Relaxed structures: amorphous Si61Ga39 oxide

A learned potential made each cell by melting and quenching, and DFT then relaxed it at 0 K.

A cell of the glass, with its volume free (Ga14O65Si22), relaxed in r2SCAN+rVV10:
101
Lattice="11.1594 0 0 0 11.1594 0 0 0 11.1594" pbc="T T T"
O 10.65 3.727 0.072
O 8.375 8.14 0.11
O 6.819 1.675 0.305
Ga 8.956 4.184 0.295
Si 0.101 2.254 0.465
O 2.203 7.665 0.466
O 5.539 6.196 0.559
O 4.544 10.775 0.877
O 1.578 2.462 1.036
Si 9.194 9.222 1.007
Ga 5.484 1.147 1.394
O 10.215 1.545 1.485
O 1.539 5.423 1.502
Si 2.245 6.786 1.853
O 10.202 8.34 1.928
O 8.289 10.174 1.933
O 4.277 2.299 1.971
O 8.395 3.891 2.045
Si 5.325 6.862 2.012
O 5.487 8.47 2.048
Ga 1.625 3.803 2.265
O 3.748 6.619 2.427
O 6.037 0.061 2.833
Ga 4.684 9.862 2.817
Ga 9.661 2.529 2.89
O 6.437 6.231 3.015
O 1.381 7.64 2.971
Ga 7.059 4.576 3.235
Si 0.033 8.482 3.182
Si 7.623 10.951 3.189
O 8.094 1.362 3.333
O 0.05 3.617 3.298
Si 4.239 2.917 3.446
O 0.399 10.054 3.397
O 3.049 10.653 3.367
O 2.871 3.722 3.624
O 5.675 3.554 3.79
Si 1.598 10.83 4.103
O 1.417 1.21 4.349
O 10.394 8.101 4.552
O 7.767 10.112 4.555
O 4.288 1.742 4.709
O 9.918 2.053 4.845
Ga 0.527 2.7 4.841
O 8.08 4.077 4.795
O 4.902 9.76 4.79
Ga 8.131 2.07 5.134
Ga 3.767 11.072 5.315
Ga 6.465 9.507 5.711
O 2.055 10.23 5.665
O 6.651 1.382 5.845
Si 5.224 2.066 6.075
Si 10.209 8.571 6.064
Si 8.607 4.568 6.26
O 10.163 5.003 6.309
O 6.521 7.788 6.264
O 1.136 3.407 6.368
O 10.015 10.181 6.385
O 5.187 3.489 6.74
O 9.076 7.756 6.824
O 4.268 0.936 6.929
O 0.432 8.272 6.918
O 7.651 5.589 7.009
O 8.426 3.165 7.114
Si 0.256 4.406 7.245
Si 7.599 7.186 7.235
O 6.118 10.229 7.358
Ga 1.5 9.74 7.519
O 9.717 1.19 7.918
O 1.103 5.594 7.889
Si 9.738 10.762 7.879
O 2.186 0.107 8.188
Si 3.423 1.096 8.405
Si 9.35 2.677 8.382
Ga 4.508 3.956 8.374
O 10.626 3.621 8.457
Ga 0.418 7.119 8.479
O 3.24 2.663 8.648
O 8.432 10.182 8.582
Si 6.877 10.676 8.663
O 6.866 1.16 8.792
O 4.79 5.665 8.847
O 11.035 10.266 8.766
O 7.494 7.378 8.867
O 1.767 8.32 8.985
O 10.118 7.079 9.546
O 4.319 0.491 9.612
O 8.494 2.832 9.804
O 5.97 3.54 9.753
Si 6.92 2.245 9.983
Si 8.599 7.099 10.053
O 6.292 10.081 10.056
Ga 5.996 5.486 10.171
O 3.886 9.056 10.167
O 0.157 1.198 10.349
Si 0.137 10.757 10.369
Si 2.345 8.737 10.47
Si 4.757 10.356 10.495
O 8.063 5.572 10.55
O 1.51 10.082 10.866
O 10.045 10.149 11.155

A cell of the glass, with its volume free (Ga14O65Si22), relaxed in r2SCAN+rVV10:
101
Lattice="11.3177 0 0 0 11.3177 0 0 0 11.3177" pbc="T T T"
O 10.178 5.328 0.068
O 1.26 3.205 0.204
Si 1.011 1.59 0.348
O 8.462 2.365 0.381
Ga 0.298 4.852 1.047
O 6.049 3.187 1.069
O 9.005 8.89 1.152
O 1.18 9.143 1.239
O 1.329 6.328 1.284
O 3.422 7.954 1.406
Si 7.41 2.552 1.657
Si 1.821 7.754 1.825
O 1.238 1.137 1.888
Ga 0.923 10.574 2.324
O 10.447 10.847 2.404
O 7.147 1.186 2.476
O 8.163 3.672 2.547
O 10.867 4.081 2.493
Si 9.419 9.616 2.573
O 8.011 10.129 3.223
Si 9.55 3.795 3.367
O 10.31 8.495 3.372
Ga 1.953 1.626 3.532
O 1.6 7.881 3.457
O 5.387 10.773 3.511
Si 6.925 11.306 3.562
O 2.239 11.015 3.663
O 3.638 2.238 3.764
O 9.719 2.387 4.159
Si 0.238 8.054 4.329
O 9.266 4.913 4.51
Ga 3.875 10.81 4.475
O 0.983 2.612 4.65
O 11.134 6.674 5.032
O 11.148 0.39 5.08
O 7.195 0.576 5.073
O 8.568 7.391 5.115
Si 10.906 2.006 5.184
Si 4.034 2.391 5.308
O 5.634 2.611 5.44
Si 9.625 6.176 5.39
O 0.5 9.213 5.468
O 9.324 9.938 5.64
O 6.827 9.291 5.79
O 3.744 0.841 5.942
Si 10.821 10.41 5.938
Si 8.296 8.742 5.979
O 4.078 9.895 6.147
Si 6.684 1.62 6.172
O 3.28 3.45 6.249
O 5.065 6.974 6.246
O 10.545 2.391 6.693
Ga 5.424 8.67 6.689
O 7.848 2.34 6.95
O 9.564 5.924 7.005
Si 4.42 11.118 7.29
O 5.728 0.902 7.428
O 5.915 4.615 7.404
O 8.612 8.347 7.534
O 10.948 10.83 7.545
Si 5.41 6.133 7.558
Ga 4.231 3.9 7.683
Si 9.635 7.183 8.03
Ga 10.816 1.39 8.144
O 11.123 7.763 8.119
O 3.879 5.76 8.228
O 5.263 9.82 8.199
O 6.223 7.104 8.536
O 3.568 0.293 8.646
Ga 8.055 2.904 8.618
Ga 0.029 9.405 8.812
O 0.968 1.978 8.954
O 3.802 2.905 9.196
O 9.097 4.194 9.247
O 1.679 9.937 9.158
O 9.243 1.473 9.274
Ga 5.202 1.618 9.388
O 9.009 6.791 9.505
O 6.447 3.015 9.557
Ga 1.941 3.266 9.666
O 1.993 5.058 9.785
Si 3.37 5.872 9.819
Si 2.685 10.886 9.88
Ga 5.922 9.954 9.981
O 3.118 7.432 10.147
Ga 6.975 7.293 10.171
O 7.646 9.067 10.169
O 10.29 9.603 10.228
Si 9.031 5.347 10.326
O 5.875 0.356 10.439
O 4.604 5.339 10.716
O 3.681 9.939 10.788
O 2.187 0.745 10.89
Si 9.273 1.222 10.921
Ga 6.034 4.248 10.948
O 7.436 5.59 10.909
O 5.499 8.302 10.982
Si 8.943 9.638 11.036
Si 3.875 8.364 11.233
O 10.845 1.151 11.271
O 8.534 11.176 11.307

A cell of the glass, with its volume free (Ga14O65Si22), relaxed in r2SCAN+rVV10:
101
Lattice="11.3477 0 0 0 11.3477 0 0 0 11.3477" pbc="T T T"
O 10.986 11.176 0.047
O 8.22 3.296 0.057
Si 6.557 3.61 0.085
O 6.085 1.976 0.171
O 2.981 2.82 0.222
O 4.437 9.175 0.447
O 9.68 8.874 0.559
O 0.577 3.941 0.675
O 8.422 11.23 0.673
O 7.799 7.014 0.824
Ga 4.143 7.354 0.933
Si 9.811 10.433 0.924
Ga 11.084 5.544 1.003
Si 1.901 3.388 1.36
O 6.549 4.416 1.478
O 3.509 0.268 1.596
Ga 8.335 3.966 1.879
O 0.826 6.605 1.968
O 2.732 4.536 2.106
O 5.435 6.995 2.087
Ga 4.048 9.795 2.136
Si 7 7.355 2.194
O 2.878 8.274 2.174
O 1.733 2.107 2.338
O 9.765 5.032 2.343
O 7.2 8.964 2.443
O 8.522 2.268 2.545
O 10.209 10.499 2.488
Si 2.448 0.767 2.837
Si 1.782 7.357 2.985
O 1.344 10.966 3.107
O 6.045 2.366 3.366
O 7.317 0.027 3.483
O 7.642 6.582 3.464
Si 7.479 1.605 3.566
O 5.062 9.995 3.571
Si 2.696 4.765 3.705
Si 6.682 9.881 3.679
Si 11.14 10.975 3.703
Ga 9.3 5.954 3.892
O 2.673 6.351 3.923
O 0.9 8.258 3.95
O 3.324 0.867 4.187
O 10.829 1.118 4.201
O 3.974 3.977 4.242
O 1.377 4.057 4.35
Si 5.355 3.255 4.536
O 9.823 7.522 4.79
O 6.356 4.377 5.03
O 10.861 10.012 5.003
O 8.076 1.967 5.101
Si 11.185 8.42 5.144
O 7.149 9.298 5.1
O 8.97 4.687 5.187
Ga 10.016 1.915 5.56
Si 3.597 1.317 5.733
O 5.052 2.096 5.656
Ga 8.073 7.929 5.793
Si 1.296 3.479 5.879
Si 7.563 4.906 5.964
O 2.295 2.206 6.108
O 11.147 3.099 6.294
O 7.315 6.402 6.429
O 0.554 7.951 6.492
O 1.948 4.688 6.755
O 3.832 0.218 6.902
Ga 7.508 1.928 6.893
O 9.185 1.089 7.104
O 9.065 8.445 7.203
O 7.434 3.817 7.267
O 4.33 3.71 7.551
Si 3.054 4.611 7.928
O 6.242 1.689 8.195
Ga 0.473 7.891 8.25
O 3.681 6.03 8.315
Ga 4.679 0.695 8.417
Ga 5.897 3.613 8.412
Si 9.487 0.456 8.616
Si 9.137 8.902 8.718
O 11.073 0.177 8.76
O 8.623 10.452 8.816
O 3.585 8.468 9.081
O 2.214 3.976 9.197
O 10.696 8.877 9.181
O 1.44 6.883 9.314
Si 3.052 6.995 9.451
O 8.858 1.571 9.567
O 3.744 1.867 9.556
O 8.356 7.97 9.798
Si 2.387 2.636 10.019
Si 0.614 0.143 10.139
O 5.974 4.242 10.09
O 4.854 11.118 10.051
O 1.103 1.713 10.186
O 1.929 10.584 10.166
Ga 3.567 9.786 10.267
O 3.459 6.454 10.927
O 10.101 6.365 11.091
Ga 8.165 1.431 11.22
Si 9.014 7.548 11.235
Ga 4.411 1.174 11.319

A cell of the glass, with its volume free (Ga14O65Si22), relaxed in r2SCAN+rVV10:
101
Lattice="11.3413 0 0 0 11.3413 0 0 0 11.3413" pbc="T T T"
Si 9.768 7.506 0.041
Si 5.201 4.753 0.25
Si 4.121 9.499 0.413
Ga 8.404 4.877 0.534
Ga 3.191 6.882 0.724
O 6.387 1.255 0.797
O 8.458 6.803 0.853
O 10.784 8.215 1.046
O 6.594 4.616 1.084
Ga 11.224 1.788 1.223
O 5.133 10.305 1.326
O 4.338 5.587 1.43
O 2.969 8.696 1.395
O 9.521 1.142 1.52
O 0.275 3.547 1.661
Si 6.064 0.193 1.948
O 9.4 4.819 2.149
O 0.773 0.733 2.398
O 7.483 10.913 2.43
Ga 8.792 6.515 2.716
Ga 10.795 8.932 2.689
Si 8.895 0.343 2.752
Si 10.791 4.214 2.842
Ga 5.71 5.079 2.935
Si 2.569 9.218 2.987
O 2.878 10.767 3.017
O 5.363 0.824 3.244
O 3.031 2.013 3.188
O 9.717 10.332 3.249
O 1.1 8.765 3.334
Si 1.995 0.771 3.417
O 5.233 3.446 3.38
O 7.267 5.932 3.439
O 0.082 5.551 3.552
O 9.599 7.812 3.638
Si 4.535 2.092 3.82
O 3.646 8.381 3.815
O 10.386 3.167 3.981
O 8.646 1.259 4.081
O 5.035 6.252 4.28
Ga 8.644 9.226 4.533
O 2.406 6.162 4.579
Si 3.721 7.072 4.739
O 6.972 8.634 4.686
O 1.621 0.701 4.986
Si 9.386 2.394 4.984
Si 0.84 5.848 4.973
Ga 6.741 6.888 5.01
O 4.39 1.921 5.465
O 8.333 3.429 5.632
O 0.298 7.156 5.798
O 0.703 4.563 5.911
O 9.584 9.893 5.88
O 10.271 1.667 6.125
O 5.887 4.298 6.158
O 7.754 6.032 6.236
O 4.112 7.553 6.221
Ga 2.692 1.251 6.324
Si 7.447 4.467 6.546
Ga 4.517 3.371 6.803
O 2.694 3.016 6.973
Si 0.485 7.529 7.379
Ga 1.622 4.49 7.476
Si 9.695 9.786 7.455
O 3.181 11.289 7.489
O 3.107 5.586 7.643
Si 3.36 7.17 7.606
Si 10.516 1.393 7.687
O 2.003 8.057 7.67
O 10.797 8.655 7.866
O 7.776 4.162 8.105
O 8.263 9.39 8.108
O 10.118 11.226 8.084
O 0.743 1.589 8.153
O 0.395 6.128 8.224
O 9.821 2.573 8.531
O 4.864 3.279 8.59
O 4.376 7.668 8.756
Si 8.409 3.091 9.141
Ga 3.469 11.334 9.205
O 7.498 1.793 9.298
O 1.114 3.943 9.31
Si 1.132 2.311 9.579
O 6.869 7.741 9.627
Si 7.82 9.069 9.619
O 2.74 1.896 9.762
Si 4.309 2.493 9.826
O 4.943 0.974 9.867
Si 5.386 7.277 9.911
Ga 0.633 5.68 10.011
O 5.352 5.716 10.308
O 6.99 10.244 10.313
O 9.163 8.627 10.409
Ga 6.74 0.688 10.455
O 8.739 3.805 10.547
O 3.329 10.159 10.556
O 10.397 6.16 10.749
O 0.325 1.739 10.801
O 2.106 6.301 10.846
O 4.491 3.374 11.179
O 4.731 8.004 11.278

A cell of the glass, with its volume free (Ga14O65Si22), relaxed in r2SCAN+rVV10:
101
Lattice="11.3545 0 0 0 11.3545 0 0 0 11.3545" pbc="T T T"
O 5.821 4.328 0.181
Si 2.637 1.715 0.25
O 1.083 2.125 0.27
Ga 3.511 6.45 0.331
O 3.602 2.981 0.412
O 5.183 7.322 0.734
O 8.175 0.611 0.909
O 10.887 6.367 1.001
Si 4.743 3.794 1.231
Ga 0.646 4.863 1.175
O 6.115 9.759 1.17
O 3.01 0.584 1.297
O 2.387 7.284 1.462
Ga 4.324 10.699 1.459
O 10.84 3.644 1.81
O 4.021 5.182 1.777
Ga 7.138 11.075 2.028
Ga 5.563 8.316 2.227
O 9.191 8.123 2.318
Ga 10.909 7.623 2.374
O 5.285 2.975 2.459
O 3.795 9.227 2.576
O 5.478 0.239 2.744
Si 2.447 8.259 2.72
O 0.92 8.761 2.852
O 1.391 5.223 3.006
Si 10.192 3.224 3.211
O 10.03 1.649 3.315
O 8.3 10.358 3.307
Ga 3.194 5.535 3.399
O 8.777 4.033 3.451
O 6.772 8.143 3.513
Si 8.29 8.71 3.511
Ga 4.803 1.693 3.627
O 2.961 7.317 4.033
Ga 9.424 0.271 4.299
O 10.842 6.607 4.265
Si 0.511 5.261 4.431
O 11.09 3.862 4.48
O 6.595 5.012 4.481
O 3.302 1.616 4.602
O 3.968 4.492 4.612
Si 8.122 4.555 4.825
O 8.979 8.372 4.94
O 10.794 10.679 4.905
O 5.855 2.563 5.014
O 7.906 0.818 5.135
Si 5.405 4.197 5.197
Si 9.751 7.088 5.518
O 1.473 5.645 5.639
O 8.827 5.784 5.555
O 2.013 11.004 5.656
O 0.923 8.668 5.772
Si 3.15 0.731 5.94
Si 7.215 2.012 5.89
O 8.1 3.361 5.949
Ga 2.137 7.365 5.873
Si 0.597 10.246 5.916
O 4.618 0.048 6.235
O 5.487 4.429 6.77
O 10.253 7.325 7.015
O 3.331 7.41 7.231
O 6.572 1.533 7.285
O 2.723 1.581 7.304
Si 5.719 0.134 7.444
O 6.786 10.274 7.441
O 0.102 10.636 7.431
Si 5.287 4.301 8.35
O 8.89 9.122 8.405
Si 9.979 7.933 8.523
Si 3.24 6.683 8.645
O 2.285 9.853 8.639
Si 3.019 2.338 8.69
O 4.498 2.935 8.726
O 4.964 0.116 8.845
O 4.286 5.462 8.805
Si 7.501 9.807 8.84
Si 0.686 10.033 8.823
O 1.74 6.049 8.868
O 1.891 3.432 9.069
O 6.698 4.404 9.101
O 0.015 8.577 9.064
O 9.461 6.818 9.527
O 6.565 8.721 9.582
Ga 3.476 10.79 9.551
Si 1.378 4.788 9.812
O 7.772 11.124 9.769
O 2.882 1.242 9.981
O 3.647 7.483 10.039
O 0.43 10.997 10.101
O 9.584 1.666 10.303
O 11.238 4.586 10.365
O 7.105 2.282 10.549
Si 7.104 3.908 10.606
Si 8.143 1.044 10.707
Ga 11.202 1.197 10.727
Ga 5.211 8.585 10.7
Ga 9.801 5.688 10.855
O 4.025 9.974 11.085
O 8.406 4.613 11.182
O 2.116 5.116 11.281

A cell of the glass, with its volume free (Ga14O65Si22), relaxed in r2SCAN+rVV10:
101
Lattice="11.6732 0 0 0 11.6732 0 0 0 11.6732" pbc="T T T"
O 2.148 3.94 0
Si 2.933 9.103 0.366
Si 10.369 10.314 0.522
Si 7.367 10.765 0.623
O 11.014 0.136 0.656
Si 10.467 1.687 0.749
O 1.627 8.397 0.937
O 6.475 9.427 0.902
O 4.691 11.601 0.898
O 4.549 3.619 1.041
O 8.87 10.385 1.028
O 11.54 2.621 1.477
Ga 1.432 3.379 1.556
O 11.009 9.234 1.552
O 7.055 0.309 1.665
O 9.16 1.844 1.66
O 3.872 9.245 1.689
Si 0.563 8.404 2.141
Si 4.395 10.695 2.194
O 0.374 6.842 2.549
Ga 6.652 8.679 2.527
Si 8.01 1.233 2.573
O 2.189 4.848 2.621
O 2.684 2.379 2.68
Ga 3.899 3.961 2.68
O 8.379 8.382 2.972
O 3.17 11.361 3.05
O 7.122 2.459 3.158
O 5.644 10.354 3.224
Si 1.384 5.974 3.536
O 0.945 9.142 3.598
Si 3.191 1.197 3.681
O 5.651 7.709 3.75
O 8.663 0.368 3.772
O 4.792 1.421 3.899
O 5.087 3.974 4.049
O 2.55 6.921 4.147
Si 5.912 2.58 4.207
Ga 8.772 7.39 4.352
O 0.482 5.192 4.591
Ga 2.434 8.561 4.846
O 2.362 1.256 5.044
Ga 5.483 10.084 4.993
O 10.394 7.483 5.129
Ga 11.308 9.164 5.069
Si 6.174 7.317 5.237
Si 9.209 0.124 5.274
O 7.535 6.447 5.251
O 10.37 10.661 5.269
O 3.881 9.388 5.646
O 6.553 2.173 5.66
O 6.678 8.854 5.822
O 9.726 1.56 5.862
Ga 10.98 5.686 5.874
O 9.756 4.333 6.079
O 1.151 8.976 6.129
O 7.917 11.241 6.104
O 4.983 6.787 6.158
O 5.267 11.453 6.192
Ga 2.888 1.211 6.735
Si 10.134 2.891 6.702
Si 6.033 1.141 6.79
O 0.113 2.923 6.838
O 2.629 5.887 7.132
O 4.59 1.785 7.291
Ga 7.539 9.887 7.284
O 4.895 4.536 7.444
Si 4.253 5.981 7.352
O 0.028 6.426 7.358
Ga 4.224 10.165 7.471
O 2.657 11.244 7.473
Ga 1.436 9.855 7.732
O 2.421 2.57 7.919
Si 1.325 5.95 8.144
O 6.844 0.946 8.153
O 9.629 2.692 8.264
Si 0.895 3.014 8.254
O 5.916 9.953 8.276
O 11.485 10.007 8.321
Ga 4.179 3.214 8.403
O 3.003 9.021 8.436
O 8.88 9.53 8.421
O 4.413 6.846 8.744
O 1.04 4.505 8.833
O 9.864 0.216 9.135
Si 10.13 10.285 9.134
O 0.249 1.934 9.256
O 1.783 6.957 9.349
Si 10.292 1.738 9.412
Si 3.221 7.704 9.412
Ga 6.207 11.474 9.439
O 4.457 0.034 9.865
O 4.371 3.49 10.123
O 10.412 9.792 10.665
O 7.329 11.234 10.774
O 9.991 2.166 10.934
O 3.596 8.166 10.902
Si 3.703 0.15 11.278
O 2.626 10.583 11.416
O 3.08 1.608 11.471
Si 3.572 3.196 11.479
